Relaxed crystal structures

CaPt4Bi (F-43m), relaxed in r2SCAN:
{"group": "F-43m", "cell": {"a": 7.668}, "sites": [["Ca", "4a", 0, 0, 0], ["Bi", "4c", 0.25, 0.25, 0.25], ["Pt", "16e", 0.6251, 0.6251, 0.6251]]}

NaPt4Bi (F-43m), relaxed in r2SCAN:
{"group": "F-43m", "cell": {"a": 7.606}, "sites": [["Na", "4a", 0, 0, 0], ["Bi", "4c", 0.25, 0.25, 0.25], ["Pt", "16e", 0.6253, 0.6253, 0.6253]]}

Sr3Pt3Bi4 (I-43d), relaxed in r2SCAN:
{"group": "I-43d", "cell": {"a": 10.364}, "sites": [["Sr", "12a", 0.375, 0, 0.25], ["Pt", "12b", 0.875, 0, 0.25], ["Bi", "16c", 0.075, 0.075, 0.075]]}

SrLa2Pt3Bi4 (I-42d), relaxed in r2SCAN:
{"group": "I-42d", "cell": {"a": 10.254, "c": 10.295}, "sites": [["Sr", "4a", 0, 0, 0], ["La", "8d", 0.3712, 0.25, 0.125], ["Pt", "4b", 0, 0, 0.5], ["Pt", "8d", 0.8751, 0.25, 0.125], ["Bi", "16e", 0.081, 0.3321, 0.9561]]}

Pa3Pt3Bi4 (I-43d), relaxed in r2SCAN:
{"group": "I-43d", "cell": {"a": 9.986}, "sites": [["Pa", "12a", 0.375, 0, 0.25], ["Pt", "12b", 0.875, 0, 0.25], ["Bi", "16c", 0.0894, 0.0894, 0.0894]]}

La3Pt3PbBi3 (R3c), relaxed in r2SCAN:
{"group": "R3c", "cell": {"a": 14.547, "c": 8.775}, "sites": [["La", "18b", 0.8255, 0.0425, 0.4167], ["Pt", "18b", 0.5013, 0.8701, 0.747], ["Bi", "18b", 0.8846, 0.2792, 0.6081], ["Pb", "6a", 0, 0, 0.1519]]}

CaLa2Pt3Bi4 (I-42d), relaxed in r2SCAN:
{"group": "I-42d", "cell": {"a": 10.08, "c": 10.424}, "sites": [["Ca", "4a", 0, 0, 0], ["La", "8d", 0.3705, 0.25, 0.125], ["Pt", "4b", 0, 0, 0.5], ["Pt", "8d", 0.8836, 0.25, 0.125], ["Bi", "16e", 0.0836, 0.3294, 0.9561]]}

SrLa2Pt3Bi4 (I-42d), relaxed in PBE:
{"group": "I-42d", "cell": {"a": 10.312, "c": 10.338}, "sites": [["Sr", "4a", 0, 0, 0], ["La", "8d", 0.3715, 0.25, 0.125], ["Pt", "4b", 0, 0, 0.5], ["Pt", "8d", 0.8742, 0.25, 0.125], ["Bi", "16e", 0.0822, 0.3335, 0.9573]]}
